Relaxed crystal structures

Sr4Ti3IrO12 (P4/m), relaxed in HSE06:
{"group": "P4/m", "cell": {"a": 5.492, "c": 7.872}, "sites": [["Sr", "4i", 0, 0.5, 0.245], ["Ti", "1a", 0, 0, 0], ["Ti", "1b", 0, 0, 0.5], ["Ti", "1c", 0.5, 0.5, 0], ["Ir", "1d", 0.5, 0.5, 0.5], ["O", "2g", 0, 0, 0.2499], ["O", "2h", 0.5, 0.5, 0.2436], ["O", "4j", 0.2322, 0.2656, 0], ["O", "4k", 0.225, 0.7286, 0.5]]}

Sr7CoTi6Ir2O24 (P1), relaxed in HSE06:
{"group": "P1", "cell": {"a": 7.816, "b": 7.853, "c": 7.741, "alpha": 90.12, "beta": 90.01, "gamma": 90.66}, "sites": [["Co", "1a", 0.6609, 0.3425, 0.2511], ["Sr", "1a", 0.2392, 0.7568, 0.2486], ["Sr", "1a", 0.2368, 0.7598, 0.7548], ["Sr", "1a", 0.7554, 0.2465, 0.7503], ["Sr", "1a", 0.2387, 0.25, 0.2506], ["Sr", "1a", 0.7529, 0.7558, 0.2487], ["Sr", "1a", 0.7577, 0.7546, 0.7516], ["Sr", "1a", 0.2441, 0.244, 0.7537], ["Ti", "1a", -0.0098, 0.0083, 0.0049], ["Ti", "1a", 0.4881, 0.5135, -0.0069], ["Ti", "1a", -0.0043, 0.0052, 0.4987], ["Ti", "1a", 0.4898, 0.5081, 0.5103], ["Ti", "1a", -0.0101, 0.5001, 0.006], ["Ti", "1a", 0.4992, 0.0111, 0.008], ["Ir", "1a", -0.0021, 0.4959, 0.4992], ["Ir", "1a", 0.5032, -0.0004, 0.4988], ["O", "1a", 0.0091, -0.0096, 0.7493], ["O", "1a", 0.529, 0.4654, 0.75], ["O", "1a", 0.0043, -0.0036, 0.2499], ["O", "1a", 0.4753, 0.5287, 0.2508], ["O", "1a", 1.0047, 0.2452, 0.5111], ["O", "1a", 0.4995, 0.742, 0.536], ["O", "1a", 0.0027, 0.7462, 0.4943], ["O", "1a", 0.5112, 0.2533, 0.4501], ["O", "1a", 0.011, 0.2431, -0.0104], ["O", "1a", 0.506, 0.7429, -0.0314], ["O", "1a", 0.9989, 0.7439, 0.005], ["O", "1a", 0.5077, 0.2457, 0.0446], ["O", "1a", 0.7489, 0.4849, 0.0424], ["O", "1a", 0.2583, 0.9951, 0.0041], ["O", "1a", 0.2551, 0.4962, -0.029], ["O", "1a", 0.7532, -0.0092, -0.011], ["O", "1a", 0.7504, 0.4932, 0.4569], ["O", "1a", 0.252, 0.0027, 0.495], ["O", "1a", 0.2518, 0.4942, 0.533], ["O", "1a", 0.7545, 0.9903, 0.509], ["O", "1a", -0.0359, 0.5024, 0.7586], ["O", "1a", 0.4979, 0.0356, 0.7522], ["O", "1a", 0.037, 0.4953, 0.2431], ["O", "1a", 0.5049, -0.0432, 0.2486]]}

Sr7CrTi6Ir2O24 (Cm), relaxed in HSE06:
{"group": "Cm", "cell": {"a": 11.15, "b": 10.97, "c": 7.805, "beta": 90.35}, "sites": [["Sr", "2a", 0, 0, 0], ["Sr", "2a", 0.0055, 0, 0.5004], ["Sr", "2a", 0.4838, 0, 0.5055], ["Sr", "4b", 0.2437, 0.2436, 0.5033], ["Sr", "4b", 0.2463, 0.2415, 0.0026], ["Cr", "2a", 0.5921, 0, 0.009], ["Ti", "2a", 0.2512, 0, 0.2499], ["Ti", "2a", 0.7555, 0, 0.2744], ["Ti", "4b", 0.4881, 0.2496, 0.7463], ["Ti", "4b", 0.4956, 0.2469, 0.2389], ["Ir", "2a", 0.2429, 0, 0.756], ["Ir", "2a", 0.7447, 0, 0.7503], ["O", "2a", 0.2359, 0, 0.4984], ["O", "2a", 0.2408, 0, 0.0133], ["O", "2a", 0.7107, 0, 0.4964], ["O", "2a", 0.7625, 0, 0.0086], ["O", "4b", 0.0175, 0.2699, 0.5084], ["O", "4b", 0.1094, 0.3819, 0.816], ["O", "4b", 0.1111, 0.3825, 0.2006], ["O", "4b", 0.1132, 0.1295, 0.2512], ["O", "4b", 0.1187, 0.1286, 0.7625], ["O", "4b", 0.3627, 0.1289, 0.2661], ["O", "4b", 0.3647, 0.1286, 0.7435], ["O", "4b", 0.3647, 0.3747, 0.2872], ["O", "4b", 0.3747, 0.3727, 0.7164], ["O", "4b", 0.4701, 0.2686, 0.0082]]}

Sr7CdTi6Ir2O24 (P2), relaxed in HSE06:
{"group": "P2", "cell": {"a": 7.74, "b": 7.845, "c": 7.752, "beta": 90.06}, "sites": [["Sr", "1a", 0, 0, 0], ["Sr", "1a", 0, 0.492, 0], ["Sr", "1b", 0, 0.0102, 0.5], ["Sr", "1b", 0, 0.5023, 0.5], ["Sr", "1c", 0.5, 0.4861, 0], ["Sr", "1c", 0.5, 0.9954, 0], ["Sr", "1d", 0.5, 0.4948, 0.5], ["Cd", "1d", 0.5, 0.0101, 0.5], ["Ti", "2e", 0.249, 0.7459, 0.253], ["Ti", "2e", 0.2515, 0.2407, 0.2486], ["Ti", "2e", 0.2515, 0.2473, 0.75], ["Ir", "2e", 0.2503, 0.7515, 0.7487], ["O", "2e", 0.002, 0.2639, 0.2793], ["O", "2e", 0.0019, 0.733, 0.219], ["O", "2e", 0.2139, 0.7589, 0.4976], ["O", "2e", 0.2246, 0.2606, 0.0009], ["O", "2e", 0.2326, 0.0014, 0.236], ["O", "2e", 0.2327, 0.0063, 0.7634], ["O", "2e", 0.2645, 0.4927, 0.7361], ["O", "2e", 0.2674, 0.5035, 0.2609], ["O", "2e", 0.2845, 0.7412, 0.0016], ["O", "2e", 0.2865, 0.2273, 0.4986], ["O", "2e", 0.4989, 0.2391, 0.219], ["O", "2e", 0.5, 0.7821, 0.2933]]}

Sr7AgTi6Ir2O24 (P1), relaxed in HSE06:
{"group": "P1", "cell": {"a": 7.818, "b": 7.749, "c": 7.811, "alpha": 89.94, "beta": 90.1, "gamma": 89.96}, "sites": [["Ag", "1a", 0.75, 0.2519, 0.2374], ["Sr", "1a", 0.2453, 0.7494, 0.2462], ["Sr", "1a", 0.2436, 0.75, 0.7567], ["Sr", "1a", 0.7494, 0.2521, 0.756], ["Sr", "1a", 0.2452, 0.2503, 0.2465], ["Sr", "1a", 0.7515, 0.7485, 0.2457], ["Sr", "1a", 0.7506, 0.7501, 0.755], ["Sr", "1a", 0.2465, 0.2515, 0.7546], ["Ti", "1a", -0.0076, 0.003, 0.0059], ["Ti", "1a", 0.4969, 0.4991, 0.0074], ["Ti", "1a", -0.0054, 0.0038, 0.5024], ["Ti", "1a", 0.503, 0.4989, 0.5028], ["Ti", "1a", -0.0061, 0.4993, 0.0018], ["Ti", "1a", 0.4951, -0.0001, 0.0017], ["Ir", "1a", -0.0005, 0.5002, 0.4976], ["Ir", "1a", 0.5003, 0.001, 0.497], ["O", "1a", 0, -0.004, 0.7448], ["O", "1a", 0.4987, 0.4807, 0.7423], ["O", "1a", 0.0061, -0.0017, 0.2459], ["O", "1a", 0.4974, 0.5253, 0.2458], ["O", "1a", 0.9785, 0.2484, 0.5022], ["O", "1a", 0.4761, 0.757, 0.5169], ["O", "1a", 0.0241, 0.7513, 0.4936], ["O", "1a", 0.5247, 0.2428, 0.4749], ["O", "1a", 0.0107, 0.2505, -0.0111], ["O", "1a", 0.5054, 0.7513, -0.0246], ["O", "1a", 0.9976, 0.7489, -0.0008], ["O", "1a", 0.4925, 0.25, 0.011], ["O", "1a", 0.7504, 0.4999, -0.0082], ["O", "1a", 0.252, 0.9945, -0.0055], ["O", "1a", 0.2524, 0.5061, -0.0026], ["O", "1a", 0.7524, 0.0007, -0.0055], ["O", "1a", 0.7425, 0.527, 0.5029], ["O", "1a", 0.2498, 0.0259, 0.4977], ["O", "1a", 0.2574, 0.4767, 0.494], ["O", "1a", 0.7513, 0.9708, 0.5002], ["O", "1a", 0.0014, 0.5035, 0.7483], ["O", "1a", 0.5028, 0.0226, 0.747], ["O", "1a", 0.0024, 0.5001, 0.2454], ["O", "1a", 0.4942, -0.0256, 0.2452]]}

Sr7Ti6Ir2MoO24 (P1), relaxed in r2SCAN:
{"group": "P1", "cell": {"a": 7.797, "b": 7.844, "c": 7.872, "alpha": 89.23, "beta": 89.7, "gamma": 89.87}, "sites": [["Mo", "1a", 0.7448, 0.3564, 0.2955], ["Sr", "1a", 0.2474, 0.7561, 0.2494], ["Sr", "1a", 0.2489, 0.7647, 0.761], ["Sr", "1a", 0.7503, 0.2374, 0.7489], ["Sr", "1a", 0.25, 0.2468, 0.2545], ["Sr", "1a", 0.7478, 0.7754, 0.2388], ["Sr", "1a", 0.7524, 0.7605, 0.748], ["Sr", "1a", 0.2492, 0.2381, 0.7602], ["Ti", "1a", -0.0015, 0.011, 0.0074], ["Ti", "1a", 0.4957, 0.5, 0.0023], ["Ti", "1a", -0.0005, -0.01, 0.4988], ["Ti", "1a", 0.4853, 0.5121, 0.5139], ["Ti", "1a", -0.0001, 0.5009, -0.0019], ["Ti", "1a", 0.5002, 0.0099, 0.002], ["Ir", "1a", 0.003, 0.4991, 0.5053], ["Ir", "1a", 0.5045, 0.0021, 0.4934], ["O", "1a", -0.0019, 0.0188, 0.7469], ["O", "1a", 0.525, 0.4798, 0.7516], ["O", "1a", 0.0103, -0.0239, 0.2462], ["O", "1a", 0.5061, 0.5036, 0.2531], ["O", "1a", 0.9291, 0.2527, 0.4545], ["O", "1a", 0.4649, 0.7455, 0.5165], ["O", "1a", 0.0453, 0.7544, 0.521], ["O", "1a", 0.5644, 0.2569, 0.4569], ["O", "1a", 0.0363, 0.2428, 0.0098], ["O", "1a", 0.5302, 0.734, -0.0143], ["O", "1a", 0.9721, 0.7387, -0.0113], ["O", "1a", 0.4653, 0.2459, 0.0058], ["O", "1a", 0.7502, 0.4367, 0.0487], ["O", "1a", 0.2496, 0.9665, -0.0065], ["O", "1a", 0.2526, 0.5204, -0.0001], ["O", "1a", 0.7523, 0.0135, -0.0007], ["O", "1a", 0.7494, 0.5345, 0.4735], ["O", "1a", 0.2423, 0.0457, 0.5], ["O", "1a", 0.2585, 0.4586, 0.515], ["O", "1a", 0.759, 0.9558, 0.4987], ["O", "1a", -0.0162, 0.4832, 0.7632], ["O", "1a", 0.506, 0.0141, 0.7532], ["O", "1a", -0.0049, 0.5038, 0.2505], ["O", "1a", 0.4909, -0.0206, 0.2389]]}

Sr7Ti6Ir2NbO24 (P1), relaxed in r2SCAN:
{"group": "P1", "cell": {"a": 7.799, "b": 7.848, "c": 7.868, "alpha": 89.45, "beta": 89.96, "gamma": 89.99}, "sites": [["Nb", "1a", 0.754, 0.363, 0.2924], ["Sr", "1a", 0.2479, 0.7549, 0.2499], ["Sr", "1a", 0.2501, 0.7654, 0.7597], ["Sr", "1a", 0.7484, 0.2369, 0.7467], ["Sr", "1a", 0.2528, 0.2433, 0.2543], ["Sr", "1a", 0.7467, 0.777, 0.2382], ["Sr", "1a", 0.7503, 0.7605, 0.7447], ["Sr", "1a", 0.2488, 0.2385, 0.7592], ["Ti", "1a", -0.0016, 0.0103, 0.0063], ["Ti", "1a", 0.4959, 0.5008, -0.0002], ["Ti", "1a", -0.001, -0.0107, 0.4983], ["Ti", "1a", 0.4849, 0.5094, 0.5119], ["Ti", "1a", 0.0009, 0.5015, -0.0064], ["Ti", "1a", 0.5003, 0.01, 0.0016], ["Ir", "1a", 0.0001, 0.4978, 0.5015], ["Ir", "1a", 0.5037, 0.0018, 0.4933], ["O", "1a", -0.0021, 0.0208, 0.7462], ["O", "1a", 0.5169, 0.4767, 0.7509], ["O", "1a", 0.0099, -0.0289, 0.2451], ["O", "1a", 0.5133, 0.5069, 0.251], ["O", "1a", 0.9357, 0.2485, 0.4489], ["O", "1a", 0.4634, 0.7442, 0.516], ["O", "1a", 0.0417, 0.7518, 0.5228], ["O", "1a", 0.5626, 0.2583, 0.4552], ["O", "1a", 0.0337, 0.2425, 0.0143], ["O", "1a", 0.529, 0.7343, -0.0174], ["O", "1a", 0.9723, 0.7375, -0.0185], ["O", "1a", 0.4667, 0.2456, 0.0084], ["O", "1a", 0.7502, 0.4366, 0.0402], ["O", "1a", 0.2489, 0.9675, -0.0069], ["O", "1a", 0.2523, 0.5194, 0.0003], ["O", "1a", 0.752, 0.0121, -0.0019], ["O", "1a", 0.7453, 0.5387, 0.4821], ["O", "1a", 0.242, 0.0415, 0.5], ["O", "1a", 0.2554, 0.4571, 0.5068], ["O", "1a", 0.7587, 0.958, 0.4985], ["O", "1a", -0.0129, 0.4764, 0.7586], ["O", "1a", 0.5044, 0.0149, 0.753], ["O", "1a", -0.0055, 0.5111, 0.2464], ["O", "1a", 0.4906, -0.0219, 0.2385]]}

Sr7GaTi6Ir2O24 (P1), relaxed in r2SCAN:
{"group": "P1", "cell": {"a": 7.811, "b": 7.784, "c": 7.858, "alpha": 90.6, "beta": 89.84, "gamma": 89.89}, "sites": [["Ga", "1a", 0.7504, 0.311, 0.1626], ["Sr", "1a", 0.2494, 0.7671, 0.2581], ["Sr", "1a", 0.2539, 0.7615, 0.7347], ["Sr", "1a", 0.7478, 0.2327, 0.7351], ["Sr", "1a", 0.2481, 0.2529, 0.2491], ["Sr", "1a", 0.7499, 0.7555, 0.2595], ["Sr", "1a", 0.7515, 0.7435, 0.7459], ["Sr", "1a", 0.2511, 0.246, 0.737], ["Ti", "1a", 0.0069, 0.0151, 0.0007], ["Ti", "1a", 0.4914, 0.509, -0.013], ["Ti", "1a", -0.006, 0, 0.4902], ["Ti", "1a", 0.507, 0.4865, 0.4931], ["Ti", "1a", 0.0099, 0.5109, -0.0136], ["Ti", "1a", 0.4941, 0.0138, 0.0091], ["Ir", "1a", -0.0025, 0.4908, 0.4978], ["Ir", "1a", 0.5014, -0.0056, 0.5029], ["O", "1a", -0.0278, -0.0183, 0.7658], ["O", "1a", 0.4708, 0.5155, 0.7545], ["O", "1a", 0.0269, 0.006, 0.2501], ["O", "1a", 0.5607, 0.4462, 0.2438], ["O", "1a", 1.0024, 0.2408, 0.5235], ["O", "1a", 0.5011, 0.7353, 0.4792], ["O", "1a", -0.0005, 0.7465, 0.4816], ["O", "1a", 0.4961, 0.2491, 0.5244], ["O", "1a", 0.043, 0.2519, -0.0177], ["O", "1a", 0.5369, 0.7447, 0.0192], ["O", "1a", 0.9649, 0.7452, 0.0208], ["O", "1a", 0.4583, 0.2514, -0.0172], ["O", "1a", 0.7527, 0.4585, -0.0339], ["O", "1a", 0.2496, 0.9711, -0.016], ["O", "1a", 0.2509, 0.5311, 0.0409], ["O", "1a", 0.7511, 0.0906, 0.0563], ["O", "1a", 0.7476, 0.4966, 0.5384], ["O", "1a", 0.2439, -0.0051, 0.5225], ["O", "1a", 0.2551, 0.4939, 0.4632], ["O", "1a", 0.7554, 0.992, 0.4885], ["O", "1a", 0.036, 0.5202, 0.753], ["O", "1a", 0.5286, -0.0195, 0.7647], ["O", "1a", -0.0601, 0.4465, 0.2436], ["O", "1a", 0.4712, 0.0068, 0.2474]]}

Sr7NiTi6Ir2O24 (P1), relaxed in HSE06:
{"group": "P1", "cell": {"a": 7.716, "b": 7.83, "c": 7.862, "alpha": 89.2, "beta": 89.88, "gamma": 89.81}, "sites": [["Ni", "1a", 0.7432, 0.3435, 0.3411], ["Sr", "1a", 0.249, 0.7533, 0.244], ["Sr", "1a", 0.2504, 0.7584, 0.7649], ["Sr", "1a", 0.7488, 0.2486, 0.7601], ["Sr", "1a", 0.2496, 0.2453, 0.2446], ["Sr", "1a", 0.7521, 0.7565, 0.2479], ["Sr", "1a", 0.752, 0.7567, 0.7624], ["Sr", "1a", 0.2495, 0.2458, 0.7595], ["Ti", "1a", -0.0032, 0.0098, 0.0138], ["Ti", "1a", 0.5108, 0.5005, 0.0128], ["Ti", "1a", -0.0034, 0, 0.5056], ["Ti", "1a", 0.4887, 0.507, 0.5165], ["Ti", "1a", 0.0021, 0.5026, -0.0011], ["Ti", "1a", 0.5025, 0.0091, 0.007], ["Ir", "1a", 0.0042, 0.5017, 0.5022], ["Ir", "1a", 0.5022, 0.0001, 0.4977], ["O", "1a", -0.005, 0.0008, 0.7429], ["O", "1a", 0.4699, 0.494, 0.7473], ["O", "1a", 0.0125, -0.0072, 0.2477], ["O", "1a", 0.5433, 0.4912, 0.2486], ["O", "1a", 0.9532, 0.2519, 0.4901], ["O", "1a", 0.4654, 0.7425, 0.5], ["O", "1a", 0.0361, 0.7506, 0.5017], ["O", "1a", 0.549, 0.2548, 0.4903], ["O", "1a", 0.0117, 0.2439, -0.0078], ["O", "1a", 0.5044, 0.741, -0.0003], ["O", "1a", 0.9947, 0.7443, 0.0043], ["O", "1a", 0.4874, 0.2455, -0.0058], ["O", "1a", 0.7485, 0.4938, -0.0381], ["O", "1a", 0.251, 0.9882, -0.0086], ["O", "1a", 0.2486, 0.5015, 0.0387], ["O", "1a", 0.7496, -0.0061, -0.0028], ["O", "1a", 0.7508, 0.5272, 0.5262], ["O", "1a", 0.2482, 0.0383, 0.5037], ["O", "1a", 0.2535, 0.4649, 0.4702], ["O", "1a", 0.7529, 0.959, 0.4951], ["O", "1a", 0.0365, 0.5026, 0.7584], ["O", "1a", 0.5074, 0.0016, 0.7477], ["O", "1a", -0.0507, 0.4863, 0.2483], ["O", "1a", 0.4898, -0.009, 0.2465]]}

NaSr7Ti6Ir2O24 (P1), relaxed in HSE06:
{"group": "P1", "cell": {"a": 7.807, "b": 7.744, "c": 7.807, "alpha": 89.95, "beta": 90.08, "gamma": 90}, "sites": [["Na", "1a", 0.7529, 0.2524, 0.2422], ["Sr", "1a", 0.247, 0.7494, 0.2454], ["Sr", "1a", 0.2449, 0.7501, 0.7568], ["Sr", "1a", 0.7503, 0.252, 0.7562], ["Sr", "1a", 0.2467, 0.2506, 0.2455], ["Sr", "1a", 0.7525, 0.7488, 0.2454], ["Sr", "1a", 0.7513, 0.75, 0.7548], ["Sr", "1a", 0.2469, 0.2517, 0.755], ["Ti", "1a", -0.0052, 0.0029, 0.0056], ["Ti", "1a", 0.5, 0.499, 0.0067], ["Ti", "1a", -0.0043, 0.0039, 0.5018], ["Ti", "1a", 0.5029, 0.4979, 0.502], ["Ti", "1a", -0.0039, 0.499, 0.0018], ["Ti", "1a", 0.4985, 0.0012, 0.0015], ["Ir", "1a", -0.0008, 0.4997, 0.4969], ["Ir", "1a", 0.501, 0.0017, 0.4965], ["O", "1a", 0.0001, -0.005, 0.7448], ["O", "1a", 0.4982, 0.4818, 0.7427], ["O", "1a", 0.0042, 0.0013, 0.246], ["O", "1a", 0.4994, 0.5228, 0.2459], ["O", "1a", 0.9767, 0.248, 0.5022], ["O", "1a", 0.4761, 0.7576, 0.5155], ["O", "1a", 0.0246, 0.751, 0.4918], ["O", "1a", 0.5259, 0.2438, 0.4751], ["O", "1a", 0.0081, 0.2505, -0.0106], ["O", "1a", 0.5053, 0.7513, -0.0232], ["O", "1a", 0.9961, 0.7489, 0.0007], ["O", "1a", 0.4936, 0.25, 0.0117], ["O", "1a", 0.7496, 0.4977, -0.0073], ["O", "1a", 0.2512, 0.9948, -0.0048], ["O", "1a", 0.2513, 0.5058, -0.0017], ["O", "1a", 0.7516, 0.0026, -0.0043], ["O", "1a", 0.7423, 0.526, 0.5019], ["O", "1a", 0.25, 0.0266, 0.4972], ["O", "1a", 0.2573, 0.4764, 0.4932], ["O", "1a", 0.7518, 0.9717, 0.4987], ["O", "1a", 0.0016, 0.5043, 0.748], ["O", "1a", 0.5026, 0.0221, 0.7468], ["O", "1a", -0.0004, 0.4969, 0.2451], ["O", "1a", 0.4965, -0.0228, 0.245]]}

Sr7Ti6Ir2VO24 (P1), relaxed in HSE06:
{"group": "P1", "cell": {"a": 7.729, "b": 7.801, "c": 7.857, "alpha": 88.96, "beta": 89.65, "gamma": 89.9}, "sites": [["V", "1a", 0.7467, 0.3603, 0.2964], ["Sr", "1a", 0.2454, 0.7524, 0.2466], ["Sr", "1a", 0.2464, 0.757, 0.7616], ["Sr", "1a", 0.7529, 0.2433, 0.7501], ["Sr", "1a", 0.2459, 0.2542, 0.2509], ["Sr", "1a", 0.7493, 0.7696, 0.2376], ["Sr", "1a", 0.7538, 0.7586, 0.7482], ["Sr", "1a", 0.2498, 0.2426, 0.7601], ["Ti", "1a", -0.0013, 0.0097, 0.0084], ["Ti", "1a", 0.5002, 0.5, 0.007], ["Ti", "1a", -0.0019, -0.004, 0.4989], ["Ti", "1a", 0.4899, 0.5102, 0.5127], ["Ti", "1a", -0.0039, 0.5001, 0], ["Ti", "1a", 0.5, 0.0106, 0.0002], ["Ir", "1a", 0.0012, 0.5001, 0.5037], ["Ir", "1a", 0.5044, 0.004, 0.4908], ["O", "1a", -0.0007, 0.0194, 0.7398], ["O", "1a", 0.522, 0.4811, 0.7493], ["O", "1a", 0.0106, -0.0215, 0.2439], ["O", "1a", 0.506, 0.5023, 0.2535], ["O", "1a", 0.9327, 0.2511, 0.4556], ["O", "1a", 0.464, 0.7504, 0.5149], ["O", "1a", 0.0398, 0.759, 0.5174], ["O", "1a", 0.5611, 0.251, 0.4581], ["O", "1a", 0.0343, 0.2412, 0.005], ["O", "1a", 0.5291, 0.7328, -0.016], ["O", "1a", 0.9744, 0.7394, -0.0115], ["O", "1a", 0.4666, 0.2431, 0.0041], ["O", "1a", 0.7495, 0.4399, 0.0454], ["O", "1a", 0.2499, 0.9653, -0.0111], ["O", "1a", 0.2529, 0.5162, 0.003], ["O", "1a", 0.7526, 0.0092, -0.0058], ["O", "1a", 0.7463, 0.5338, 0.4745], ["O", "1a", 0.2504, 0.0471, 0.4952], ["O", "1a", 0.2603, 0.4637, 0.5126], ["O", "1a", 0.7532, 0.9559, 0.4956], ["O", "1a", -0.015, 0.4875, 0.7636], ["O", "1a", 0.5071, 0.0165, 0.7492], ["O", "1a", -0.0067, 0.5032, 0.2491], ["O", "1a", 0.4907, -0.0239, 0.2367]]}

Sr7CaTi6Ir2O24 (P2), relaxed in HSE06:
{"group": "P2", "cell": {"a": 7.744, "b": 7.867, "c": 7.744, "beta": 90.03}, "sites": [["Sr", "1a", 0, 0, 0], ["Sr", "1a", 0, 0.4908, 0], ["Sr", "1b", 0, 0.0046, 0.5], ["Sr", "1b", 0, 0.4963, 0.5], ["Sr", "1c", 0.5, 0.4879, 0], ["Sr", "1c", 0.5, 0.9985, 0], ["Sr", "1d", 0.5, 0.4943, 0.5], ["Ca", "1d", 0.5, 0.0103, 0.5], ["Ti", "2e", 0.251, 0.2448, 0.7493], ["Ti", "2e", 0.2507, 0.2491, 0.2504], ["Ti", "2e", 0.2508, 0.7513, 0.2519], ["Ir", "2e", 0.2504, 0.7466, 0.7495], ["O", "2e", 0.0012, 0.2528, 0.2744], ["O", "2e", 0.002, 0.7371, 0.2217], ["O", "2e", 0.2201, 0.7496, 0.498], ["O", "2e", 0.2281, 0.2492, 0.0011], ["O", "2e", 0.2425, 0.9951, 0.2467], ["O", "2e", 0.2428, 0.0021, 0.7532], ["O", "2e", 0.2583, 0.4891, 0.7449], ["O", "2e", 0.2591, 0.4944, 0.2548], ["O", "2e", 0.2783, 0.2364, 0.4989], ["O", "2e", 0.2802, 0.7423, 0.002], ["O", "2e", 0.4985, 0.7608, 0.2843], ["O", "2e", 0.499, 0.2373, 0.2276]]}
